Relaxed structures from a DFT study of interstitial Si at the Si core of the Frank partial of vacancy type in SiC (P63mc)

They can include metastable forms and reference structures, such as a clean host or a free molecule. Learned potentials proposed many of the starting structures, and made any amorphous part.

The defect in the perfect supercell (C384Si385, charge -1), relaxed in r2SCAN:
769
Lattice="15.992 -20.1532 0 15.992 20.1532 0 0 0 12.3107" pbc="T T T"
C 17.774 -15.741 -0.001
Si 15.991 -15.13 0.004
C 15.991 -13.238 0
C 12.446 -5.669 -0.001
C 17.765 -5.669 0
Si 15.992 -5.044 0
C 30.208 -0.618 0.023
C 12.445 4.414 -0.001
C 17.769 4.416 -0.001
Si 15.994 5.039 -0.001
Si 21.318 5.041 -0.001
C 17.769 14.5 0
Si 14.214 17.645 0.008
Si 17.08 17.72 1.298
C 1.084 -0.557 1.422
Si 15.1 -17.677 1.54
C 15.101 -15.769 1.544
Si 13.324 -15.13 1.539
Si 18.664 -15.122 1.538
C 13.327 -13.239 1.537
C 18.66 -13.233 1.538
Si 11.55 -12.603 1.536
Si 16.881 -12.607 1.538
C 11.552 -10.708 1.535
C 16.88 -10.711 1.536
C 22.21 -10.702 1.534
Si 7.999 -10.078 1.535
Si 13.329 -10.085 1.535
Si 18.656 -10.084 1.536
C 8.001 -8.191 1.536
C 13.329 -8.196 1.536
C 18.654 -8.195 1.536
C 23.979 -8.192 1.536
Si 9.779 -7.562 1.537
Si 15.104 -7.564 1.537
Si 20.428 -7.562 1.536
Si 25.754 -7.563 1.535
C 9.785 -5.667 1.538
C 15.105 -5.669 1.538
C 20.425 -5.668 1.538
C 25.746 -5.667 1.535
Si 8.011 -5.041 1.537
Si 13.332 -5.044 1.538
Si 18.651 -5.043 1.538
Si 23.969 -5.041 1.535
C 8.026 -3.153 1.535
C 13.336 -3.155 1.537
C 18.649 -3.154 1.537
C 23.959 -3.153 1.531
C 29.191 -3.206 1.457
C 2.793 -3.147 1.49
Si 6.257 -2.518 1.532
Si 11.564 -2.522 1.536
Si 16.877 -2.522 1.537
Si 22.187 -2.521 1.534
Si 27.433 -2.518 1.485
C 6.261 -0.621 1.529
C 11.565 -0.627 1.535
C 16.877 -0.627 1.535
C 22.184 -0.626 1.532
C 27.412 -0.624 1.483
Si 2.801 0.039 1.488
Si 8.029 0.002 1.533
Si 13.336 -0.001 1.535
Si 18.649 -0.001 1.535
Si 23.955 -0.001 1.528
Si 29.173 0.014 1.473
C 2.715 1.914 1.53
C 8.019 1.891 1.535
C 13.335 1.888 1.536
C 18.653 1.889 1.536
C 23.972 1.888 1.534
C 29.29 1.891 1.527
Si 4.481 2.538 1.536
Si 9.791 2.52 1.536
Si 15.108 2.52 1.537
Si 20.428 2.521 1.536
Si 25.748 2.518 1.533
C 4.46 4.426 1.539
C 9.783 4.415 1.537
C 15.107 4.415 1.538
C 20.43 4.416 1.538
C 25.757 4.413 1.537
Si 8.007 5.04 1.537
Si 13.331 5.038 1.538
Si 18.656 5.041 1.538
Si 23.982 5.038 1.537
C 8 6.927 1.536
C 13.328 6.926 1.537
C 18.657 6.93 1.537
C 23.985 6.926 1.537
Si 6.223 7.558 1.535
Si 11.55 7.554 1.536
Si 16.881 7.56 1.537
Si 22.21 7.559 1.536
C 11.545 9.446 1.534
C 16.881 9.455 1.535
C 22.213 9.453 1.535
Si 7.993 10.073 1.535
Si 13.32 10.067 1.534
Si 18.657 10.082 1.536
C 13.31 11.951 1.532
C 18.657 11.974 1.537
Si 15.086 12.572 1.519
Si 20.441 12.599 1.537
C 15.062 14.455 1.504
C 20.446 14.491 1.539
Si 13.279 15.075 1.514
Si 18.672 15.129 1.53
C 16.004 -18.348 3.075
Si 17.796 -17.65 3.075
C 17.771 -15.754 3.077
Si 15.99 -15.134 3.077
C 10.659 -13.231 3.075
C 15.992 -13.242 3.076
C 21.329 -13.222 3.075
Si 14.216 -12.608 3.075
Si 19.548 -12.6 3.075
C 8.886 -10.704 3.074
C 14.216 -10.711 3.074
C 19.546 -10.706 3.074
Si 10.664 -10.083 3.074
Si 15.992 -10.086 3.074
Si 21.321 -10.081 3.074
C 10.666 -8.194 3.075
C 15.991 -8.197 3.075
C 21.317 -8.192 3.075
Si 7.114 -7.558 3.075
Si 12.442 -7.564 3.075
Si 17.766 -7.564 3.075
Si 23.091 -7.561 3.075
C 7.121 -5.664 3.077
C 12.445 -5.669 3.077
C 17.765 -5.669 3.077
C 23.086 -5.666 3.077
Si 5.347 -5.036 3.077
Si 10.672 -5.043 3.077
Si 15.992 -5.044 3.077
Si 21.311 -5.042 3.077
Si 26.627 -5.043 3.076
C 10.68 -3.154 3.075
C 15.992 -3.155 3.075
C 21.306 -3.154 3.075
C 5.373 -3.147 3.075
C 26.611 -3.148 3.075
Si 3.606 -2.501 3.075
Si 8.909 -2.521 3.075
Si 14.22 -2.522 3.075
Si 19.533 -2.521 3.075
Si 24.833 -2.519 3.075
Si 29.669 -2.526 3.077
C 29.671 -0.713 3.072
C 3.618 -0.605 3.073
C 8.91 -0.625 3.074
C 14.221 -0.627 3.074
C 19.533 -0.626 3.074
C 24.825 -0.627 3.074
Si 0.331 -0.082 3.08
Si 5.385 0.006 3.073
Si 10.681 -0.001 3.074
Si 15.993 -0.001 3.074
Si 21.305 -0.001 3.074
Si 26.593 -0.006 3.074
C 5.365 1.897 3.075
C 10.677 1.888 3.075
C 15.994 1.888 3.075
C 21.313 1.889 3.075
C 26.631 1.884 3.075
Si 7.135 2.524 3.075
Si 12.449 2.52 3.075
Si 17.768 2.521 3.075
Si 23.088 2.519 3.075
Si 28.41 2.515 3.075
C 7.122 4.418 3.077
C 12.445 4.414 3.077
C 17.769 4.416 3.077
C 23.093 4.414 3.077
C 28.42 4.407 3.076
Si 5.346 5.046 3.077
Si 10.668 5.037 3.077
Si 15.993 5.04 3.076
Si 21.319 5.04 3.077
Si 26.646 5.035 3.077
C 10.663 6.924 3.075
C 15.993 6.928 3.075
C 21.321 6.929 3.075
Si 8.886 7.556 3.075
Si 14.216 7.557 3.075
Si 19.545 7.561 3.075
Si 24.875 7.556 3.075
C 8.881 9.449 3.074
C 14.214 9.451 3.074
C 19.547 9.457 3.074
Si 10.656 10.07 3.074
Si 15.991 10.078 3.074
Si 21.325 10.078 3.074
C 10.649 11.958 3.075
C 15.984 11.971 3.075
C 21.328 11.965 3.075
Si 12.424 12.581 3.075
Si 17.768 12.604 3.075
C 12.413 14.475 3.076
C 17.758 14.519 3.078
Si 15.913 14.99 3.076
Si 15.944 17.24 3.072
C 15.037 18.856 3.121
Si 15.099 -17.678 4.611
C 15.101 -15.769 4.61
Si 13.324 -15.13 4.614
Si 18.665 -15.122 4.615
C 13.327 -13.239 4.614
C 18.66 -13.233 4.613
Si 11.55 -12.603 4.614
Si 16.881 -12.606 4.613
C 11.552 -10.708 4.612
C 16.881 -10.711 4.612
C 22.21 -10.702 4.613
Si 7.999 -10.078 4.612
Si 13.329 -10.085 4.612
Si 18.656 -10.084 4.612
C 8.001 -8.191 4.614
C 13.329 -8.196 4.614
C 18.654 -8.195 4.614
C 23.979 -8.192 4.614
Si 9.779 -7.561 4.614
Si 15.104 -7.564 4.614
Si 20.428 -7.562 4.614
Si 25.754 -7.562 4.615
C 9.785 -5.667 4.616
C 15.105 -5.67 4.615
C 20.425 -5.668 4.616
C 25.746 -5.667 4.618
Si 8.011 -5.041 4.616
Si 13.332 -5.044 4.615
Si 18.651 -5.043 4.615
Si 23.969 -5.041 4.618
C 8.026 -3.152 4.615
C 13.336 -3.155 4.614
C 18.649 -3.154 4.614
C 23.959 -3.152 4.619
Si 6.258 -2.518 4.618
Si 11.564 -2.522 4.614
Si 16.877 -2.522 4.614
Si 22.186 -2.521 4.616
C 6.261 -0.621 4.618
C 11.565 -0.627 4.612
C 16.877 -0.627 4.612
C 22.183 -0.626 4.615
Si 8.029 0.002 4.615
Si 13.336 -0.001 4.612
Si 18.649 -0.001 4.613
Si 23.954 -0.001 4.619
C 2.717 1.916 4.62
C 8.019 1.891 4.616
C 13.335 1.888 4.614
C 18.653 1.889 4.614
C 23.972 1.888 4.616
C 29.289 1.89 4.622
Si 4.482 2.539 4.615
Si 9.791 2.521 4.615
Si 15.108 2.52 4.614
Si 20.428 2.521 4.614
Si 25.749 2.519 4.618
C 4.46 4.427 4.615
C 9.783 4.415 4.616
C 15.107 4.415 4.616
C 20.431 4.416 4.616
C 25.757 4.413 4.616
Si 8.007 5.04 4.616
Si 13.331 5.038 4.615
Si 18.656 5.041 4.615
Si 23.982 5.038 4.616
C 8 6.927 4.615
C 13.328 6.926 4.614
C 18.657 6.93 4.614
C 23.985 6.926 4.614
Si 6.223 7.558 4.615
Si 11.55 7.554 4.614
Si 16.881 7.56 4.614
Si 22.21 7.559 4.614
C 11.545 9.446 4.612
C 16.881 9.455 4.612
C 22.212 9.453 4.613
Si 7.993 10.073 4.613
Si 13.32 10.067 4.614
Si 18.658 10.081 4.612
C 13.31 11.951 4.618
C 18.658 11.973 4.613
Si 15.086 12.571 4.631
Si 20.441 12.599 4.614
C 15.061 14.455 4.649
C 20.447 14.491 4.615
Si 13.278 15.074 4.639
Si 18.673 15.128 4.623
C 29.187 -3.208 4.694
C 2.794 -3.147 4.66
Si 27.432 -2.519 4.666
C 1.095 -0.555 4.731
C 27.408 -0.624 4.666
Si 2.808 0.04 4.661
Si 29.169 0.014 4.672
Si 17.082 17.723 4.846
Si 15.991 -15.13 6.15
C 30.206 -0.616 6.122
Si 14.215 17.647 6.135
C 15.997 -18.256 6.159
Si 17.784 -17.632 6.153
C 17.774 -15.741 6.155
C 10.658 -13.228 6.153
C 15.991 -13.239 6.15
C 21.327 -13.225 6.155
Si 14.215 -12.605 6.152
Si 19.548 -12.601 6.153
C 8.886 -10.702 6.151
C 14.216 -10.709 6.151
C 19.545 -10.707 6.151
Si 10.664 -10.082 6.151
Si 15.992 -10.085 6.151
Si 21.32 -10.081 6.152
C 10.666 -8.193 6.152
C 15.991 -8.196 6.152
C 21.316 -8.193 6.153
Si 7.115 -7.559 6.153
Si 12.442 -7.564 6.153
Si 17.766 -7.564 6.153
Si 23.09 -7.562 6.154
C 7.123 -5.667 6.155
C 12.446 -5.669 6.154
C 17.765 -5.669 6.154
C 23.084 -5.668 6.156
Si 5.351 -5.039 6.157
Si 10.672 -5.043 6.154
Si 15.992 -5.044 6.154
Si 21.309 -5.043 6.155
Si 26.621 -5.05 6.167
C 5.397 -3.153 6.173
C 10.681 -3.154 6.154
C 15.992 -3.155 6.152
C 21.304 -3.154 6.155
C 26.585 -3.163 6.188
Si 3.645 -2.512 6.187
Si 8.91 -2.52 6.155
Si 14.221 -2.522 6.152
Si 19.532 -2.521 6.154
Si 24.825 -2.521 6.172
C 3.649 -0.618 6.191
C 8.912 -0.625 6.153
C 14.221 -0.627 6.15
C 19.531 -0.626 6.152
C 24.816 -0.626 6.173
Si 0.029 0.02 6.151
Si 5.398 0.008 6.171
Si 10.682 -0.001 6.152
Si 15.993 -0.001 6.151
Si 21.303 0 6.155
Si 26.579 0.007 6.186
C 5.362 1.897 6.157
C 10.677 1.888 6.154
C 15.994 1.888 6.152
C 21.312 1.889 6.154
C 26.629 1.895 6.164
Si 7.133 2.525 6.156
Si 12.45 2.52 6.153
Si 17.767 2.521 6.153
Si 23.087 2.521 6.155
Si 28.412 2.524 6.162
C 7.12 4.418 6.156
C 12.445 4.414 6.155
C 17.769 4.416 6.154
C 23.092 4.416 6.155
C 28.421 4.415 6.158
Si 5.342 5.042 6.156
Si 10.669 5.038 6.155
Si 15.994 5.039 6.154
Si 21.318 5.041 6.154
Si 26.645 5.037 6.155
C 10.664 6.925 6.154
C 15.993 6.928 6.153
C 21.32 6.93 6.153
Si 8.886 7.556 6.154
Si 14.216 7.557 6.153
Si 19.545 7.561 6.153
Si 24.875 7.557 6.153
C 8.881 9.449 6.152
C 14.215 9.45 6.152
C 19.546 9.457 6.151
Si 10.656 10.07 6.152
Si 15.993 10.072 6.154
Si 21.325 10.079 6.152
C 10.648 11.956 6.155
C 15.993 11.958 6.158
C 21.327 11.967 6.153
Si 12.422 12.581 6.162
Si 17.768 12.602 6.153
C 12.404 14.468 6.175
C 17.769 14.5 6.154
Si 15.989 15.122 6.159
C 16 17.014 6.214
Si 15.101 -17.632 7.693
C 15.1 -15.74 7.694
Si 13.323 -15.117 7.695
Si 18.662 -15.118 7.693
C 13.325 -13.23 7.692
C 18.659 -13.231 7.692
Si 11.549 -12.598 7.691
Si 16.88 -12.604 7.69
C 11.551 -10.705 7.69
C 16.88 -10.709 7.689
C 22.209 -10.704 7.691
Si 7.999 -10.078 7.691
Si 13.328 -10.084 7.69
Si 18.655 -10.084 7.69
C 8.001 -8.19 7.692
C 13.329 -8.195 7.691
C 18.653 -8.195 7.691
C 23.978 -8.194 7.693
Si 9.779 -7.562 7.692
Si 15.105 -7.564 7.692
Si 20.427 -7.563 7.691
Si 25.752 -7.565 7.695
C 9.786 -5.668 7.694
C 15.106 -5.669 7.693
C 20.422 -5.669 7.693
C 25.74 -5.673 7.701
Si 8.013 -5.041 7.694
Si 13.333 -5.044 7.693
Si 18.649 -5.043 7.693
Si 23.965 -5.044 7.698
C 8.034 -3.153 7.698
C 13.338 -3.155 7.691
C 18.646 -3.154 7.691
C 23.95 -3.157 7.704
C 2.688 -3.14 7.696
C 29.308 -3.146 7.684
Si 6.268 -2.518 7.703
Si 11.567 -2.522 7.691
Si 16.875 -2.522 7.691
Si 22.182 -2.521 7.698
Si 27.522 -2.521 7.695
C 0.904 -0.618 7.698
C 6.272 -0.623 7.704
C 11.568 -0.627 7.689
C 16.875 -0.627 7.689
C 22.18 -0.626 7.698
C 27.525 -0.625 7.691
Si 2.694 0.001 7.695
Si 8.035 0.002 7.697
Si 13.338 -0.001 7.69
Si 18.646 0 7.69
Si 23.95 0.002 7.703
Si 29.313 -0.003 7.685
C 2.68 1.889 7.692
C 8.019 1.891 7.694
C 13.336 1.888 7.691
C 18.651 1.889 7.691
C 23.97 1.891 7.696
C 29.313 1.887 7.692
Si 4.46 2.52 7.692
Si 9.791 2.521 7.693
Si 15.109 2.52 7.692
Si 20.425 2.522 7.692
Si 25.747 2.525 7.698
C 4.45 4.415 7.693
C 9.783 4.415 7.694
C 15.107 4.415 7.693
C 20.43 4.417 7.693
C 25.755 4.418 7.696
Si 8.006 5.039 7.695
Si 13.332 5.038 7.693
Si 18.655 5.041 7.693
Si 23.98 5.041 7.694
C 7.999 6.926 7.693
C 13.329 6.926 7.692
C 18.657 6.93 7.692
C 23.985 6.928 7.692
Si 6.221 7.557 7.693
Si 11.552 7.556 7.692
Si 16.881 7.559 7.692
Si 22.209 7.56 7.692
C 11.549 9.45 7.69
C 16.883 9.452 7.691
C 22.212 9.454 7.69
Si 7.992 10.072 7.691
Si 13.326 10.072 7.692
Si 18.658 10.081 7.691
C 13.323 11.959 7.694
C 18.658 11.971 7.691
Si 15.099 12.597 7.693
Si 20.438 12.6 7.691
C 15.096 14.491 7.694
C 20.442 14.495 7.693
Si 13.315 15.116 7.694
Si 18.665 15.124 7.694
Si 16.889 17.641 7.724
C 15.994 -18.261 9.23
Si 17.776 -17.636 9.23
C 17.771 -15.741 9.232
Si 15.991 -15.119 9.232
C 10.66 -13.227 9.231
C 15.992 -13.232 9.231
C 21.325 -13.228 9.231
Si 14.215 -12.601 9.231
Si 19.547 -12.6 9.23
C 8.886 -10.702 9.229
C 14.216 -10.707 9.229
C 19.544 -10.706 9.229
Si 10.664 -10.081 9.229
Si 15.992 -10.085 9.229
Si 21.319 -10.081 9.229
C 10.666 -8.193 9.23
C 15.991 -8.196 9.23
C 21.314 -8.194 9.23
Si 7.113 -7.557 9.231
Si 12.443 -7.564 9.231
Si 17.766 -7.564 9.231
Si 23.087 -7.564 9.231
C 7.119 -5.663 9.232
C 12.447 -5.669 9.232
C 17.765 -5.669 9.232
C 23.078 -5.671 9.232
Si 5.343 -5.035 9.232
Si 10.675 -5.043 9.232
Si 15.991 -5.044 9.232
Si 21.305 -5.044 9.232
Si 26.636 -5.043 9.232
C 10.688 -3.155 9.231
C 15.992 -3.155 9.231
C 21.296 -3.156 9.231
C 26.632 -3.154 9.23
C 5.36 -3.146 9.231
Si 3.582 -2.514 9.23
Si 8.921 -2.52 9.23
Si 14.221 -2.522 9.231
Si 19.527 -2.522 9.23
Si 24.852 -2.521 9.23
C 3.584 -0.621 9.229
C 8.923 -0.625 9.229
C 14.221 -0.627 9.229
C 19.525 -0.626 9.229
C 24.856 -0.625 9.229
C 30.208 -0.624 9.228
Si 0.009 0.005 9.229
Si 5.364 0.001 9.229
Si 10.688 0 9.229
Si 15.992 -0.001 9.229
Si 21.295 0.001 9.229
Si 26.638 -0.001 9.229
C 5.349 1.89 9.23
C 10.68 1.889 9.23
C 15.994 1.888 9.23
C 21.308 1.891 9.23
C 26.641 1.889 9.23
Si 7.126 2.521 9.231
Si 12.451 2.52 9.231
Si 17.767 2.521 9.231
Si 23.083 2.524 9.231
Si 28.423 2.516 9.231
C 7.116 4.415 9.232
C 12.445 4.414 9.232
C 17.769 4.416 9.232
C 23.09 4.418 9.232
C 28.424 4.412 9.232
Si 5.338 5.037 9.232
Si 10.669 5.038 9.232
Si 15.993 5.039 9.232
Si 21.316 5.042 9.232
Si 26.647 5.039 9.232
C 10.665 6.926 9.231
C 15.993 6.927 9.231
C 21.32 6.93 9.231
Si 8.887 7.557 9.231
Si 14.217 7.556 9.231
Si 19.545 7.562 9.23
Si 24.875 7.557 9.23
C 14.217 9.45 9.229
C 8.883 9.45 9.229
C 19.547 9.457 9.229
Si 10.66 10.073 9.229
Si 15.993 10.078 9.229
Si 21.325 10.08 9.229
C 10.655 11.96 9.23
C 15.992 11.967 9.23
C 21.326 11.968 9.23
Si 12.431 12.595 9.23
Si 17.769 12.602 9.23
C 12.425 14.49 9.232
C 17.77 14.498 9.232
Si 15.988 15.117 9.231
C 15.992 17.002 9.229
Si 14.209 17.632 9.229
Si 16.889 17.641 10.732
Si 15.101 -17.632 10.768
C 15.1 -15.74 10.771
Si 13.322 -15.117 10.769
Si 18.662 -15.118 10.771
C 13.325 -13.23 10.769
C 18.659 -13.231 10.77
Si 11.549 -12.599 10.77
Si 16.88 -12.604 10.771
C 11.551 -10.705 10.768
C 16.88 -10.709 10.769
C 22.209 -10.704 10.767
Si 7.998 -10.078 10.768
Si 13.329 -10.084 10.769
Si 18.655 -10.084 10.768
C 8.001 -8.19 10.769
C 13.329 -8.195 10.77
C 18.653 -8.195 10.77
C 23.978 -8.194 10.768
Si 9.779 -7.561 10.77
Si 15.105 -7.564 10.77
Si 20.427 -7.563 10.77
Si 25.752 -7.564 10.766
C 9.786 -5.668 10.77
C 15.106 -5.669 10.771
C 20.423 -5.669 10.772
C 25.74 -5.673 10.763
Si 8.013 -5.041 10.77
Si 13.333 -5.044 10.771
Si 18.649 -5.044 10.771
Si 23.966 -5.044 10.766
C 8.034 -3.153 10.763
C 13.338 -3.155 10.77
C 18.646 -3.155 10.77
C 23.951 -3.157 10.758
C 2.688 -3.14 10.764
C 29.307 -3.147 10.773
Si 6.268 -2.517 10.758
Si 11.567 -2.522 10.77
Si 16.875 -2.522 10.77
Si 22.182 -2.521 10.763
Si 27.521 -2.521 10.764
C 0.904 -0.618 10.759
C 6.27 -0.623 10.755
C 11.569 -0.627 10.768
C 16.875 -0.627 10.768
C 22.18 -0.626 10.761
C 27.526 -0.625 10.767
Si 2.694 0.001 10.763
Si 8.034 0.002 10.762
Si 13.338 -0.001 10.769
Si 18.646 0 10.768
Si 23.95 0.001 10.756
Si 29.314 -0.003 10.772
C 2.68 1.889 10.769
C 8.019 1.89 10.767
C 13.336 1.888 10.769
C 18.651 1.889 10.77
C 23.97 1.891 10.765
C 29.313 1.886 10.769
Si 4.459 2.521 10.77
Si 9.791 2.521 10.768
Si 15.109 2.52 10.77
Si 20.425 2.522 10.77
Si 25.747 2.525 10.764
C 4.45 4.415 10.772
C 9.782 4.415 10.77
C 15.107 4.415 10.771
C 20.43 4.417 10.771
C 25.755 4.418 10.768
Si 8.005 5.039 10.77
Si 13.332 5.038 10.771
Si 18.655 5.041 10.771
Si 23.98 5.041 10.77
C 7.999 6.926 10.769
C 13.329 6.926 10.769
C 18.657 6.93 10.77
C 23.985 6.929 10.77
Si 6.221 7.557 10.768
Si 11.552 7.556 10.769
Si 16.881 7.559 10.768
Si 22.209 7.56 10.769
C 11.549 9.45 10.768
C 16.883 9.452 10.766
C 22.212 9.454 10.768
Si 7.992 10.072 10.767
Si 13.326 10.073 10.767
Si 18.658 10.081 10.768
C 13.323 11.959 10.766
C 18.659 11.971 10.77
Si 15.099 12.596 10.767
Si 20.438 12.6 10.77
C 15.096 14.491 10.769
C 20.442 14.495 10.771
Si 13.315 15.116 10.769
Si 18.665 15.124 10.77
C 15.999 17.013 12.241
C 15.997 -18.256 12.302
Si 17.784 -17.632 12.309
C 10.658 -13.228 12.308
C 21.327 -13.225 12.307
Si 14.215 -12.604 12.309
Si 19.547 -12.601 12.309
C 8.886 -10.702 12.307
C 14.216 -10.709 12.307
C 19.545 -10.707 12.307
Si 10.664 -10.082 12.307
Si 15.992 -10.085 12.308
Si 21.32 -10.081 12.306
C 10.666 -8.193 12.308
C 15.991 -8.196 12.309
C 21.316 -8.193 12.308
Si 7.115 -7.559 12.308
Si 12.442 -7.564 12.308
Si 17.766 -7.564 12.309
Si 23.09 -7.562 12.308
C 7.123 -5.666 12.309
C 23.084 -5.668 12.308
Si 5.35 -5.038 12.307
Si 10.672 -5.043 12.309
Si 21.309 -5.043 12.309
Si 26.622 -5.049 12.296
C 5.397 -3.153 12.289
C 10.681 -3.154 12.308
C 15.992 -3.155 12.309
C 21.304 -3.154 12.307
C 26.587 -3.163 12.274
Si 3.644 -2.513 12.274
Si 8.91 -2.52 12.306
Si 14.221 -2.522 12.309
Si 19.532 -2.521 12.308
Si 24.826 -2.521 12.289
C 3.646 -0.619 12.268
C 8.912 -0.625 12.304
C 14.221 -0.627 12.308
C 19.531 -0.626 12.306
C 24.817 -0.626 12.285
Si 0.028 0.021 12.306
Si 5.395 0.007 12.288
Si 10.682 -0.001 12.306
Si 15.993 -0.001 12.308
Si 21.303 0 12.304
Si 26.581 0.007 12.273
C 5.362 1.896 12.304
C 10.677 1.888 12.307
C 15.994 1.888 12.309
C 21.312 1.889 12.307
C 26.63 1.895 12.297
Si 7.133 2.525 12.305
Si 12.45 2.52 12.308
Si 17.767 2.521 12.309
Si 23.087 2.521 12.306
Si 28.413 2.524 12.298
C 7.12 4.418 12.309
C 23.092 4.416 12.309
C 28.421 4.415 12.306
Si 5.342 5.042 12.308
Si 10.669 5.038 12.309
Si 26.645 5.038 12.308
C 10.664 6.925 12.308
C 15.993 6.928 12.308
C 21.32 6.93 12.308
Si 8.886 7.556 12.307
Si 14.216 7.557 12.308
Si 19.545 7.562 12.309
Si 24.875 7.557 12.308
C 8.881 9.449 12.306
C 14.215 9.45 12.306
C 19.546 9.457 12.307
Si 10.656 10.07 12.306
Si 15.993 10.073 12.303
Si 21.325 10.079 12.307
C 10.648 11.956 12.305
C 15.993 11.958 12.302
C 21.327 11.967 12.308
Si 12.422 12.581 12.298
Si 17.768 12.602 12.308
C 12.405 14.469 12.29
Si 15.989 15.121 12.304
